Relaxed point defects in MgCd2Se2S (Imm2)

Each is one defect in a periodic cell, named by the atoms that it adds and removes. Nearby atoms may have rearranged, and its site needn't be the most stable one. Unless it was free, the lattice is the bulk crystal's, which may come from another functional.

One S vacancy (Cd16Mg8S7Se16, charge -2), relaxed in r2SCAN+rVV10:
47
Lattice="0 -8.4166 5.931 0 8.4166 5.931 -12.6604 0 0" pbc="T T T"
Mg -12.419 -0.052 0.209
Se -4.321 -2.047 1.451
Se -8.422 2.053 1.497
Cd -11.187 1.582 2.118
Cd -1.49 2.643 2.143
Cd -2.014 -1.957 2.809
Mg -6.332 2.107 2.949
Cd -10.659 -2.156 2.952
Mg -6.387 -2.097 2.959
Se -1.933 0.312 4.142
Se -10.719 3.907 4.146
S -6.359 -4.201 4.257
S -6.31 0 4.267
S -6.347 4.216 4.264
Se -2.097 -4.1 4.356
Se -10.559 0.025 4.403
Se -2.102 4.198 4.424
Se -10.764 -4.296 4.568
Cd -4.113 0.06 5.616
Cd -8.542 4.162 5.618
Cd -8.397 -4.306 5.82
Cd -4.317 -4.187 5.827
Cd -8.364 -0.006 5.821
Mg -0.003 0.062 5.839
Mg -12.648 4.149 5.842
Cd -4.304 4.232 5.83
Mg -0.235 -4.168 6.154
S -0.035 -1.956 7.229
S -12.656 2.104 7.232
S -12.618 6.162 7.235
Se -4.209 -1.997 7.343
Se -8.444 6.214 7.344
Se -4.244 -6.254 7.427
Se -8.333 -2.15 7.368
Se -8.384 2.144 7.378
Se -4.272 2.074 7.379
Cd -10.636 -2.249 8.731
Cd -10.643 2.078 8.797
Cd -2.011 2.137 8.795
Mg -6.271 -2.105 8.883
Cd -1.993 -2.053 8.878
Mg -6.328 2.104 8.908
S -6.296 -0.007 10.19
Se -10.553 -0.108 10.277
Se -1.895 0.09 10.493
Cd -8.341 -0.011 11.758
Cd -4.257 0.101 11.752

One S vacancy (Cd16Mg8S7Se16, charge -1, atomic moments summing to 0.4 μB), relaxed in r2SCAN+rVV10:
47
Lattice="0 -8.4166 5.931 0 8.4166 5.931 -12.6604 0 0" pbc="T T T"
Mg -12.483 -0.024 0.197
Se -8.471 2.059 1.505
Cd -11.181 1.829 2.289
Cd -1.489 2.392 2.305
Cd -2.029 -2.02 2.831
Cd -10.642 -2.182 2.933
Mg -6.361 -2.126 2.942
Mg -6.33 2.107 2.926
S -6.312 -0.007 4.221
Se -1.955 0.248 4.175
Se -10.7 3.966 4.175
S -6.346 4.221 4.22
S -6.356 -4.212 4.269
Se -10.609 0.036 4.338
Se -2.072 -4.149 4.411
Se -2.053 4.184 4.352
Se -10.741 -4.302 4.554
Cd -4.169 0.072 5.635
Cd -8.488 4.149 5.635
Cd -8.378 0.009 5.741
Cd -4.286 4.215 5.748
Cd -8.39 -4.288 5.831
Cd -4.324 -4.185 5.835
Mg -0.007 0.036 5.853
Mg -12.647 4.175 5.855
Mg -0.168 -4.193 6.137
S -0.027 -2.003 7.236
S -12.657 2.105 7.213
S -12.629 6.209 7.242
Se -8.361 -2.105 7.344
Se -4.224 -1.991 7.339
Se -8.431 6.208 7.34
Se -4.19 -6.26 7.434
Se -8.386 2.114 7.359
Se -4.268 2.103 7.361
Se -4.293 6.324 7.352
Cd -10.625 -2.186 8.754
Cd -10.64 2.08 8.773
Cd -2.014 2.138 8.774
Mg -6.296 -2.077 8.87
Cd -2.012 -2.023 8.861
Mg -6.328 2.105 8.899
S -6.3 0.006 10.201
Se -10.58 -0.057 10.333
Se -1.915 0.097 10.481
Cd -8.333 -0.014 11.767
Cd -4.264 0.085 11.761

One Se vacancy (Cd16Mg8S8Se15, charge +2), relaxed in r2SCAN+rVV10:
47
Lattice="0 -8.4166 5.931 0 8.4166 5.931 -12.6604 0 0" pbc="T T T"
Cd -10.6 -2.561 2.446
Cd -10.605 2.561 2.45
Cd -2.089 -2.142 2.76
Cd -2.088 2.15 2.761
Mg -6.296 -2.121 2.972
Mg -6.299 2.114 2.973
S -6.293 -4.208 4.22
S -6.308 -0.003 4.219
S -6.292 4.201 4.219
Se -1.943 0.001 4.293
Se -10.609 -4.178 4.443
Se -2.096 -4.19 4.367
Se -10.61 4.178 4.444
Se -2.095 4.197 4.369
Cd -8.282 -4.227 5.73
Cd -4.197 0.001 5.677
Cd -8.281 4.232 5.728
Cd -4.307 -4.211 5.805
Cd -4.306 4.211 5.805
Mg -0.085 -4.186 5.87
Mg -0.085 4.186 5.874
Cd -7.836 0 6.157
Mg -0.426 0 6.265
S -0.042 -6.294 7.161
S 0 -2.14 7.232
S 0 2.138 7.234
S -0.043 6.293 7.163
Se -8.326 -6.344 7.332
Se -4.313 -6.345 7.319
Se -4.303 -2.066 7.31
Se -4.303 2.066 7.313
Se -8.32 6.35 7.328
Se -4.311 6.344 7.318
Se -8.412 -2.174 7.389
Se -8.411 2.176 7.383
Cd -2.094 -2.129 8.747
Cd -2.094 2.135 8.749
Cd -10.661 -2.088 8.803
Cd -10.656 2.091 8.799
Mg -6.308 -2.126 8.894
Mg -6.311 2.121 8.893
S -6.33 -0.002 10.114
Se -2.029 0.002 10.282
Se -10.629 0.002 10.352
Cd -8.341 0.006 11.624
Cd -4.292 0 11.632
Mg -0.024 -0.001 11.846

One Se vacancy (Cd16Mg8S8Se15, charge -2), relaxed in r2SCAN+rVV10:
47
Lattice="0 -8.4166 5.931 0 8.4166 5.931 -12.6604 0 0" pbc="T T T"
Mg -12.597 0.053 0.046
S -12.413 -1.968 1.46
Se -8.639 1.995 1.63
Cd -1.928 -2.03 2.772
Cd -2.017 2.177 2.775
Mg -6.349 -2.158 2.923
Mg -6.428 2.05 2.917
Cd -10.263 -1.586 3.323
Cd -11.164 1.516 3.474
S -6.439 -4.29 4.222
S -6.297 -0.053 4.188
S -6.315 4.165 4.221
Se -10.579 -4.168 4.3
Se -10.658 4.166 4.289
Se -2.044 -4.15 4.381
Se -2.102 0.07 4.378
Se -1.943 4.316 4.378
Cd -8.705 -0.383 5.251
Mg -12.522 0.242 5.642
Cd -4.353 -4.21 5.697
Cd -8.443 4.12 5.716
Cd -4.244 4.214 5.702
Cd -4.343 0.003 5.772
Cd -8.47 -4.362 5.909
Mg -12.585 -4.16 5.881
Mg -12.53 4.384 6.004
S -12.552 -1.929 7.021
Se -8.416 1.83 7.084
S -0.012 -6.235 7.17
S -12.65 2.195 7.185
Se -4.326 -6.289 7.337
Se -8.315 -2.132 7.335
Se -8.368 6.228 7.292
Se -4.234 6.298 7.344
Se -4.271 -2.124 7.357
Se -4.284 2.129 7.358
Cd -1.915 -2.046 8.6
Cd -10.579 -2.111 8.701
Cd -10.541 2.13 8.662
Cd -1.997 2.132 8.745
Mg -6.448 2.06 8.764
Mg -6.333 -2.121 8.92
S -6.343 0.017 10.168
Se -10.601 0.022 10.283
Se -1.995 -0.008 10.31
Cd -4.279 0.007 11.683
Cd -8.375 0.015 11.773

One Se vacancy (Cd16Mg8S8Se15, charge +1, atomic moments summing to 0.4 μB), relaxed in r2SCAN+rVV10:
47
Lattice="0 -8.4166 5.931 0 8.4166 5.931 -12.6604 0 0" pbc="T T T"
Se -8.4 2.059 1.451
Cd -2.034 -2.156 2.774
Cd -10.619 -1.783 2.845
Cd -2.031 2.164 2.767
Mg -6.324 -2.157 2.944
Cd -10.624 1.753 2.869
Mg -6.325 2.151 2.942
S -6.367 -4.25 4.228
S -6.304 -0.002 4.166
S -6.361 4.246 4.223
Se -10.632 -4.033 4.332
Se -2.014 0.004 4.313
Se -10.631 4.029 4.325
Se -2.008 -4.233 4.387
Se -2.006 4.239 4.383
Cd -4.297 -4.24 5.709
Cd -4.258 0.003 5.734
Cd -4.293 4.243 5.707
Cd -8.406 4.279 5.742
Cd -8.409 -4.277 5.753
Mg -12.621 -4.246 5.936
Mg -12.618 4.242 5.932
Cd -7.992 0.006 5.966
Mg -0.276 0.001 6.098
S -12.617 -6.354 7.222
S -12.639 -2.115 7.187
S -12.641 2.116 7.189
S -12.628 6.35 7.219
Se -4.29 -6.313 7.341
Se -8.431 -2.137 7.32
Se -4.303 -2.117 7.288
Se -8.43 2.147 7.323
Se -4.305 2.121 7.288
Se -4.29 6.314 7.342
Se -8.388 6.361 7.369
Cd -2.062 -2.103 8.697
Cd -2.065 2.112 8.698
Cd -10.654 -2.171 8.797
Mg -6.338 -2.097 8.839
Mg -6.338 2.096 8.84
Cd -10.654 2.171 8.798
S -6.321 -0.001 10.114
Se -10.613 -0.001 10.305
Se -2.045 0.004 10.276
Cd -8.329 0.009 11.659
Cd -4.297 0.002 11.673
Mg -0.018 0 11.825

One Se vacancy (Cd16Mg8S8Se15, charge -1, atomic moments summing to 0.5 μB), relaxed in r2SCAN+rVV10:
47
Lattice="0 -8.4166 5.931 0 8.4166 5.931 -12.6604 0 0" pbc="T T T"
Mg -12.605 0.036 0.04
S -12.435 -1.984 1.455
Se -8.583 2.013 1.586
Cd -1.943 -2.069 2.793
Cd -2.005 2.182 2.78
Mg -6.342 -2.161 2.936
Mg -6.4 2.069 2.933
Cd -10.384 -1.571 3.249
Cd -10.849 1.537 3.314
S -6.421 -4.3 4.217
S -6.368 -0.045 4.2
S -6.35 4.202 4.212
Se -10.595 -4.114 4.309
Se -10.643 4.116 4.305
Se -2.014 -4.19 4.399
Se -2.065 0.058 4.372
Se -1.954 4.31 4.389
Cd -8.775 -0.232 5.273
Cd -4.335 -4.231 5.695
Cd -4.36 0.003 5.75
Mg -12.576 0.167 5.747
Cd -4.271 4.237 5.692
Cd -8.431 4.155 5.756
Cd -8.452 -4.331 5.865
Mg -12.574 -4.201 5.928
Mg -12.544 4.36 5.998
S -12.574 -1.972 7.064
Se -8.431 1.866 7.111
S -12.629 2.17 7.174
S -12.59 -6.289 7.252
Se -8.368 -2.08 7.259
Se -4.278 -2.124 7.326
Se -4.292 2.131 7.325
Se -4.304 -6.3 7.352
Se -8.401 6.259 7.352
Se -4.239 6.3 7.36
Cd -1.959 -2.043 8.632
Cd -10.58 -2.137 8.709
Cd -10.551 2.149 8.696
Cd -2.016 2.127 8.715
Mg -6.427 2.045 8.771
Mg -6.359 -2.106 8.855
S -6.342 -0.004 10.159
Se -10.601 0.009 10.283
Se -2 0.011 10.316
Cd -8.367 -0.008 11.749
Cd -4.284 -0.001 11.687

One interstitial S atom (Cd16Mg8S9Se16, charge -2), loosely relaxed in r2SCAN+rVV10:
49
Lattice="0 -8.4166 5.931 0 8.4166 5.931 -12.6604 0 0" pbc="T T T"
Se -8.806 2.1 1.672
Se -3.866 2.094 1.656
Mg -6.336 2.102 2.522
Mg -6.323 -1.786 2.725
Cd -10.526 -2.057 2.816
Cd -2.125 -2.061 2.82
Cd -10.862 2.099 3.137
Cd -1.806 2.1 3.12
S -6.326 -3.819 3.875
S -6.327 0.177 4.154
S -6.326 4.027 4.156
Se -10.608 -4.216 4.347
Se -2.046 -4.217 4.354
Se -10.638 -0.087 4.575
Se -2.018 -0.082 4.569
Se -10.636 4.29 4.568
Se -2.022 4.284 4.564
Cd -8.234 -4.405 5.624
Cd -4.43 -4.407 5.617
S -6.343 -6.3 5.719
Cd -8.266 0.005 5.794
Cd -4.388 0.002 5.794
Cd -8.267 4.204 5.794
Cd -4.388 4.198 5.798
Mg -12.656 -8.379 5.921
Mg -12.654 -4.253 5.922
Mg 0.001 -0.111 6.094
Mg 0 4.313 6.086
S -12.658 -6.317 7.247
Se -4.253 -2.251 7.189
Se -8.397 -2.245 7.193
S -12.657 2.103 7.183
Se -8.403 6.458 7.184
Se -4.244 6.453 7.184
S -12.656 -2.221 7.314
S -12.657 6.42 7.312
Se -8.298 2.104 7.409
Se -4.354 2.099 7.412
Mg -6.323 -2.418 8.672
Cd -2.127 -2.15 8.749
Cd -10.526 -2.148 8.748
Cd -10.604 2.105 8.688
Cd -2.046 2.108 8.691
Mg -6.328 2.107 9.16
S -6.321 -0.383 9.825
Se -10.608 0.009 10.279
Se -2.04 0.008 10.277
Cd -8.234 0.206 11.558
Cd -4.417 0.199 11.554

One interstitial S atom (Cd16Mg8S9Se16, charge -1, atomic moments summing to 0.7 μB), loosely relaxed in r2SCAN+rVV10:
49
Lattice="0 -8.4166 5.931 0 8.4166 5.931 -12.6604 0 0" pbc="T T T"
Se -8.813 2.095 1.594
Se -3.872 2.089 1.564
Mg -6.332 2.103 2.599
Cd -10.559 -2.07 2.791
Cd -2.096 -2.074 2.802
Mg -6.311 -1.857 2.772
Cd -1.776 2.093 3.045
Cd -10.923 2.11 3.09
S -6.31 -3.891 3.981
S -6.321 0.148 4.149
S -6.322 4.057 4.149
Se -10.61 -4.211 4.334
Se -2.044 -4.217 4.34
Se -10.612 -0.061 4.512
Se -2.03 -0.059 4.513
Se -10.614 4.273 4.516
Se -2.036 4.254 4.5
Cd -8.289 -4.297 5.657
Cd -4.376 -4.33 5.671
Cd -8.268 0.04 5.788
Cd -4.373 0.04 5.79
Cd -8.268 4.169 5.789
Cd -4.372 4.157 5.791
Mg -12.656 -4.227 5.889
S -6.421 -6.284 6.002
Mg -12.653 -0.083 6.031
Mg -0.003 4.284 6.025
S -12.65 -6.319 7.18
Se -8.373 -2.18 7.238
Se -4.258 -2.188 7.224
S -12.658 2.102 7.165
Se -8.385 6.391 7.229
Se -4.252 6.389 7.215
S -12.651 -2.193 7.264
S -12.659 6.389 7.266
Se -8.285 2.104 7.433
Se -4.378 2.098 7.441
Mg -6.307 -2.34 8.724
Cd -10.553 -2.138 8.721
Cd -2.09 -2.142 8.725
Cd -10.612 2.108 8.672
Cd -2.046 2.105 8.674
Mg -6.344 2.111 9.225
S -6.312 -0.301 9.938
Se -10.615 0.004 10.26
Se -2.033 0.001 10.26
Cd -8.299 0.099 11.592
Cd -4.357 0.117 11.598
Mg -12.655 0.006 11.821

One interstitial Se atom (Cd16Mg8S8Se17, charge -2), loosely relaxed in r2SCAN+rVV10:
49
Lattice="0 -8.4166 5.931 0 8.4166 5.931 -12.6604 0 0" pbc="T T T"
Se -8.829 2.099 1.709
Se -3.838 2.09 1.696
Mg -6.333 2.101 2.581
Mg -6.324 -1.783 2.712
Cd -10.531 -2.047 2.815
Cd -2.121 -2.049 2.819
Cd -1.781 2.101 3.146
Cd -10.882 2.098 3.16
S -6.325 -3.814 3.853
S -6.328 0.162 4.166
S -6.326 4.04 4.167
Se -10.626 -4.215 4.333
Se -2.027 -4.214 4.34
Se -10.65 -0.095 4.585
Se -2.006 -0.09 4.581
Se -10.648 4.296 4.577
Se -2.01 4.293 4.575
Cd -8.273 -4.376 5.612
Cd -4.388 -4.382 5.608
Se -6.339 -6.299 5.753
Cd -8.276 -0.002 5.786
Cd -4.378 -0.004 5.785
Cd -8.278 4.21 5.785
Cd -4.378 4.205 5.79
Mg -12.657 -8.373 5.925
Mg -12.654 -4.26 5.926
Mg 0.001 -0.118 6.111
Mg 0 4.319 6.102
S -12.657 -6.317 7.247
Se -8.405 -2.243 7.194
Se -4.248 -2.249 7.19
S -12.656 2.103 7.181
Se -8.411 6.455 7.185
Se -4.239 6.452 7.185
S -12.657 -2.233 7.316
S -12.658 6.431 7.313
Se -8.311 2.104 7.387
Se -4.34 2.099 7.389
Mg -6.325 -2.422 8.66
Cd -10.532 -2.159 8.748
Cd -2.124 -2.16 8.747
Cd -10.604 2.105 8.682
Cd -2.046 2.109 8.685
Mg -6.327 2.109 9.091
S -6.323 -0.388 9.804
Se -10.627 0.008 10.265
Se -2.024 0.007 10.263
Cd -8.276 0.18 11.549
Cd -4.38 0.173 11.542

One interstitial Se atom (Cd16Mg8S8Se17, charge -1, atomic moments summing to 0.7 μB), loosely relaxed in r2SCAN+rVV10:
49
Lattice="0 -8.4166 5.931 0 8.4166 5.931 -12.6604 0 0" pbc="T T T"
Se -8.826 2.097 1.623
Se -3.843 2.084 1.604
Mg -6.328 2.101 2.684
Cd -10.563 -2.057 2.795
Cd -2.095 -2.064 2.805
Mg -6.318 -1.84 2.752
Cd -10.926 2.112 3.103
Cd -1.752 2.092 3.075
S -6.316 -3.88 3.938
S -6.324 0.132 4.174
S -6.323 4.071 4.174
Se -10.63 -4.208 4.324
Se -2.029 -4.217 4.33
Se -10.623 -0.062 4.523
Se -2.023 -0.067 4.528
Se -10.625 4.277 4.529
Se -2.031 4.26 4.514
Cd -8.311 -4.282 5.627
Cd -4.354 -4.312 5.641
Cd -8.284 0.026 5.793
Cd -4.365 0.022 5.793
Cd -8.282 4.183 5.793
Cd -4.364 4.174 5.796
Mg -12.658 -4.232 5.9
Se -6.384 -6.287 6.003
Mg -12.653 -0.09 6.047
Mg -0.005 4.29 6.041
S -12.651 -6.318 7.187
Se -8.386 -2.193 7.235
Se -4.253 -2.203 7.225
S -12.658 2.102 7.163
Se -8.398 6.405 7.225
Se -4.248 6.402 7.217
S -12.652 -2.2 7.27
S -0.001 6.397 7.271
Se -8.301 2.104 7.414
Se -4.358 2.097 7.418
Mg -6.314 -2.359 8.705
Cd -2.089 -2.152 8.729
Cd -10.557 -2.147 8.729
Cd -10.616 2.109 8.671
Cd -2.04 2.103 8.673
Mg -6.336 2.11 9.144
S -6.315 -0.315 9.895
Se -10.632 0.006 10.252
Se -2.021 0 10.252
Cd -8.317 0.089 11.564
Cd -4.339 0.102 11.573
Mg -12.657 0.013 11.832

One interstitial Mg atom (Cd16Mg9S8Se16, charge +2), loosely relaxed in r2SCAN+rVV10:
49
Lattice="0 -8.4166 5.931 0 8.4166 5.931 -12.6604 0 0" pbc="T T T"
Se -8.358 2.037 1.475
Cd -10.633 -2.107 2.628
Cd -10.637 2.177 2.722
Cd -2.079 -2.101 2.769
Cd -2.104 2.09 2.794
Mg -6.307 -2.111 2.958
Mg -6.279 2.105 2.968
S -6.302 -4.215 4.215
S -6.302 -0.005 4.214
S -6.324 4.219 4.196
Se -2.028 4.205 4.342
Se -10.61 -4.197 4.424
Se -2.066 -4.191 4.357
Se -10.613 -0.019 4.423
Se -2.067 -0.014 4.359
Se -10.605 4.121 4.46
Cd -4.284 4.229 5.727
Cd -8.222 -4.374 5.781
Cd -4.287 -4.226 5.761
Mg -10.514 -2.107 5.84
Cd -4.289 0.015 5.762
Cd -8.225 0.164 5.778
Cd -8.298 4.225 5.759
Mg -0.123 -4.331 5.929
Mg -0.125 0.112 5.931
Mg -0.043 4.21 5.925
Mg -0.043 8.405 5.924
S -0.033 -6.363 7.235
S -12.556 -2.11 7.177
S -0.031 2.145 7.236
S -0.042 6.308 7.176
Se -4.305 -6.336 7.305
Se -8.456 -2.105 7.312
Se -4.3 -2.106 7.31
Se -4.305 2.125 7.305
Se -8.346 6.312 7.347
Se -4.306 6.311 7.319
Se -8.356 2.168 7.404
Cd -10.634 2.03 8.652
Cd -2.104 2.123 8.724
Cd -2.118 -2.101 8.752
Mg -6.297 -2.109 8.88
Mg -6.279 2.093 8.899
Cd -10.643 -2.108 9.019
S -6.325 -0.021 10.127
Se -2.029 0.007 10.274
Se -10.607 0.082 10.388
Cd -8.3 -0.017 11.689
Cd -4.285 -0.022 11.66

S in place of one Mg atom (Cd16Mg7S9Se16, charge +2), loosely relaxed in r2SCAN+rVV10:
48
Lattice="0 -8.4166 5.931 0 8.4166 5.931 -12.6604 0 0" pbc="T T T"
Cd -10.625 -2.092 2.745
Cd -2.037 -2.091 2.747
Cd -10.6 2.054 2.75
Cd -2.055 2.058 2.748
Mg -6.333 -2.102 2.944
Mg -6.327 2.089 2.957
S -6.329 -0.008 4.223
S -6.332 4.17 4.243
S -6.329 -4.166 4.256
Se -10.615 -0.013 4.346
Se -2.043 -0.011 4.345
Se -10.583 -4.159 4.393
Se -2.072 -4.159 4.395
Se -10.613 4.145 4.361
Se -2.051 4.145 4.365
Cd -8.367 0.011 5.733
Cd -4.29 0.004 5.733
Mg -12.657 -4.098 5.836
Cd -8.337 -4.114 5.79
Cd -4.319 -4.115 5.789
Cd -8.356 4.131 5.759
Cd -4.31 4.128 5.761
Mg 0 -0.015 5.863
Mg 0 4.082 5.864
S -12.656 -6.218 7.117
S 0.001 -2.07 7.2
S 0 2.035 7.195
S -0.001 6.114 7.187
Se -8.363 -6.258 7.322
Se -4.292 -6.262 7.32
Se -8.376 6.259 7.314
Se -4.287 6.254 7.318
Se -8.385 -2.03 7.417
Se -4.274 -2.034 7.42
Se -8.378 2.059 7.403
Se -4.281 2.054 7.4
Cd -10.651 -2.233 8.692
Cd -2.006 -2.238 8.691
Cd -10.646 2.265 8.67
Cd -2.014 2.267 8.669
Mg -6.331 -2.126 8.947
Mg -6.329 2.138 8.942
S -6.329 0.006 10.186
Se -10.833 0.039 10.38
Se -1.827 0.038 10.381
S -0.002 0.059 11.722
Cd -8.263 0.002 11.829
Cd -4.398 -0.004 11.831

S in place of one Mg atom (Cd16Mg7S9Se16, charge -2), relaxed in r2SCAN+rVV10:
48
Lattice="0 -8.4166 5.931 0 8.4166 5.931 -12.6604 0 0" pbc="T T T"
S -0.034 1.252 1.35
Cd -10.678 -2.091 2.569
Cd -1.99 -2.129 2.601
Cd -2.067 1.895 2.793
Cd -10.601 1.958 2.767
Mg -6.327 -2.178 2.937
Mg -6.336 2.017 2.907
S -6.33 -4.276 4.232
Se -10.556 -4.211 4.171
Se -2.094 -4.246 4.204
S -6.336 -0.077 4.226
S -6.327 4.095 4.233
Se -2.072 4.092 4.349
Se -2.108 -0.176 4.435
Se -10.565 -0.131 4.396
Se -10.565 4.115 4.39
Mg -12.648 -3.782 5.544
Cd -8.436 -4.268 5.729
Cd -4.234 -4.287 5.738
Cd -8.353 -0.099 5.799
Cd -4.335 -0.108 5.813
Cd -8.371 4.164 5.787
Cd -4.261 4.155 5.76
Mg -12.657 0.115 5.852
Mg 0 4.222 5.889
S -0.016 6.315 7.054
S -12.645 -1.904 7.155
S -0.002 2.135 7.176
Se -8.366 -6.404 7.278
Se -4.3 -6.419 7.287
Se -8.366 2.032 7.348
Se -4.292 2.035 7.341
Se -8.318 6.323 7.286
Se -4.334 6.297 7.286
Se -8.383 -2.211 7.372
Se -4.284 -2.226 7.374
S -12.613 -5.029 7.518
Cd -10.647 1.907 8.744
Cd -2.014 1.892 8.742
Cd -10.668 -2.115 8.785
Cd -1.982 -2.122 8.755
Mg -6.333 -2.215 8.893
Mg -6.327 2.035 8.875
S -6.327 -0.08 10.115
Se -10.791 -0.069 10.383
Se -1.874 -0.092 10.374
Cd -8.478 -0.052 11.508
Cd -4.18 -0.068 11.519

S in place of one Mg atom (Cd16Mg7S9Se16, charge +1, atomic moments summing to 0.7 μB), loosely relaxed in r2SCAN+rVV10:
48
Lattice="0 -8.4166 5.931 0 8.4166 5.931 -12.6604 0 0" pbc="T T T"
Cd -10.668 -2.118 2.772
Cd -1.991 -2.118 2.773
Cd -10.611 2.068 2.815
Cd -2.047 2.07 2.814
Mg -6.331 -2.096 2.955
Mg -6.329 2.081 2.958
S -6.327 -4.182 4.249
S -6.329 -0.008 4.24
S -6.332 4.179 4.232
Se -10.592 -4.199 4.412
Se -2.064 -4.199 4.412
Se -10.604 -0.03 4.377
Se -2.054 -0.029 4.377
Se -10.601 4.164 4.421
Se -2.062 4.165 4.423
Cd -8.344 -4.163 5.784
Cd -4.311 -4.163 5.784
Cd -8.368 0.003 5.754
Cd -4.29 -0.003 5.753
Cd -8.339 4.181 5.777
Cd -4.326 4.18 5.778
Mg -12.658 -4.153 5.893
Mg 0.001 -0.001 5.875
Mg -0.001 4.16 5.93
S -12.657 -2.074 7.173
S -0.001 2.061 7.179
S 0 6.16 7.231
Se -8.376 -6.288 7.344
Se -4.282 -6.289 7.343
S -12.658 -6.116 7.301
Se -8.371 -2.068 7.397
Se -4.286 -2.07 7.402
Se -8.354 2.081 7.379
Se -4.307 2.077 7.376
Se -8.385 6.286 7.352
Se -4.275 6.285 7.354
Cd -2.031 2.249 8.649
Cd -10.633 2.25 8.649
Cd -10.651 -2.287 8.666
Cd -2.001 -2.291 8.665
Mg -6.33 -2.119 8.936
Mg -6.329 2.122 8.936
Se -10.754 0.003 10.198
S -6.33 0 10.202
Se -1.908 -0.001 10.198
S -0.002 0.246 11.425
Cd -8.33 -0.005 11.796
Cd -4.331 -0.008 11.797

S in place of one Mg atom (Cd16Mg7S9Se16, charge -1, atomic moments summing to 0.6 μB), loosely relaxed in r2SCAN+rVV10:
48
Lattice="0 -8.4166 5.931 0 8.4166 5.931 -12.6604 0 0" pbc="T T T"
S -0.521 0.827 0.858
Cd -10.715 -2.096 2.58
Cd -1.992 -2.215 2.706
Cd -2.213 1.847 2.739
Cd -10.401 2.157 2.845
Mg -6.325 -2.109 2.932
Mg -6.341 2.075 2.954
Se -10.565 -4.174 4.244
S -6.316 -4.22 4.197
S -6.319 -0.023 4.242
S -6.322 4.17 4.234
Se -10.626 -0.029 4.285
Se -2.064 4.036 4.315
Se -2.042 -4.288 4.366
Se -2.067 -0.157 4.413
Se -10.573 4.254 4.397
Cd -8.383 -4.206 5.709
Cd -4.284 -4.21 5.745
Mg -12.591 -3.983 5.747
Cd -8.402 -0.023 5.726
Cd -4.304 -0.047 5.812
Cd -8.343 4.244 5.799
Cd -4.251 4.188 5.752
Mg -12.641 0.018 5.878
Mg -0.02 4.112 5.882
S -0.069 6.17 7.087
S -12.598 -2.032 7.195
S -12.628 2.051 7.195
Se -4.392 -6.364 7.255
Se -8.298 -6.345 7.252
Se -8.357 -2.126 7.319
Se -8.353 2.086 7.312
Se -4.299 6.3 7.319
Se -8.345 6.377 7.321
Se -4.234 -2.155 7.391
Se -4.245 2.08 7.358
S -12.562 -5.704 7.488
Cd -1.937 -2.193 8.781
Cd -10.577 -1.985 8.786
Cd -10.589 1.982 8.757
Cd -1.976 1.965 8.759
Mg -6.32 -2.156 8.865
Mg -6.313 2.079 8.855
S -6.334 -0.037 10.101
Se -1.941 -0.083 10.376
Se -10.779 0.011 10.406
Cd -8.458 -0.022 11.523
Cd -4.257 -0.057 11.578

S in place of one Cd atom (Cd15Mg8S9Se16, charge +2), loosely relaxed in r2SCAN+rVV10:
48
Lattice="0 -8.4166 5.931 0 8.4166 5.931 -12.6604 0 0" pbc="T T T"
Mg -0.023 -0.004 0.014
Cd -10.576 -2.154 2.792
Cd -2.028 -2.134 2.811
Cd -2.032 2.136 2.814
Cd -10.578 2.154 2.789
Mg -6.272 -2.132 2.965
Mg -6.284 2.122 2.971
S -6.345 -4.278 4.167
S -6.274 -0.007 4.203
S -6.34 4.271 4.169
Se -1.951 0 4.348
Se -10.635 -4.221 4.392
Se -2.04 -4.234 4.388
Se -10.624 4.221 4.386
Se -2.032 4.235 4.387
Se -10.505 -0.001 4.55
Cd -8.356 -4.265 5.66
Cd -4.303 -4.272 5.732
Cd -4.215 0.001 5.71
Cd -8.349 4.272 5.666
Cd -4.293 4.261 5.732
S -8.468 -0.009 5.893
Mg -0.018 4.255 5.949
Mg -0.03 -4.265 5.953
Mg -0.064 -0.004 6.027
S -0.043 -2.138 7.188
Se -8.508 -1.923 7.235
Se -8.492 1.936 7.238
S -0.032 2.13 7.187
S -12.62 -6.348 7.254
Se -4.319 -2.121 7.26
Se -4.315 2.115 7.267
S -12.616 6.339 7.252
Se -4.263 6.326 7.346
Se -8.336 -6.257 7.366
Se -4.271 -6.33 7.357
Se -8.333 6.264 7.371
Cd -2.111 -2.11 8.711
Cd -2.101 2.116 8.706
Cd -10.824 -2.051 8.824
Cd -10.795 2.062 8.808
Mg -6.272 -2.033 8.852
Mg -6.275 2.022 8.852
S -6.327 -0.006 10.178
Se -2.017 0.003 10.275
Se -10.577 0.008 10.39
Cd -4.241 0.003 11.687
Cd -8.306 0.002 11.76

Se in place of one Mg atom (Cd16Mg7S8Se17, charge +2), loosely relaxed in r2SCAN+rVV10:
48
Lattice="0 -8.4166 5.931 0 8.4166 5.931 -12.6604 0 0" pbc="T T T"
Cd -10.576 -2.083 2.79
Cd -2.086 -2.083 2.793
Cd -10.567 2.076 2.794
Cd -2.086 2.08 2.792
Mg -6.333 -2.1 2.947
Mg -6.327 2.092 2.95
S -6.328 -4.178 4.239
S -6.329 -0.004 4.216
S -6.333 4.173 4.237
Se -10.593 -4.174 4.387
Se -2.059 -4.176 4.387
Se -10.617 -0.003 4.37
Se -2.041 -0.001 4.369
Se -10.606 4.175 4.377
Se -2.059 4.174 4.38
Cd -8.354 0.007 5.739
Cd -4.304 -0.001 5.739
Mg -12.656 -4.108 5.846
Cd -8.334 -4.137 5.774
Cd -4.318 -4.14 5.771
Cd -8.347 4.146 5.764
Cd -4.321 4.143 5.764
Mg 0.001 -0.005 5.888
Mg -0.002 4.1 5.851
S -12.655 -6.203 7.186
S -12.657 -2.076 7.196
S -0.001 2.065 7.196
S -0.002 6.172 7.203
Se -8.363 -6.27 7.319
Se -4.291 -6.273 7.318
Se -8.37 6.274 7.315
Se -4.294 6.269 7.318
Se -8.369 -2.052 7.388
Se -4.289 -2.057 7.391
Se -8.371 2.064 7.388
Se -4.29 2.059 7.385
Cd -10.63 -2.228 8.668
Cd -2.024 -2.234 8.668
Cd -10.634 2.244 8.664
Cd -2.03 2.241 8.665
Mg -6.33 -2.128 8.934
Mg -6.33 2.127 8.931
S -6.33 0 10.175
Se -10.713 0.009 10.313
Se -1.95 0.005 10.313
Cd -8.282 0.004 11.791
Cd -4.38 -0.002 11.794
Se -0.002 0.003 11.816
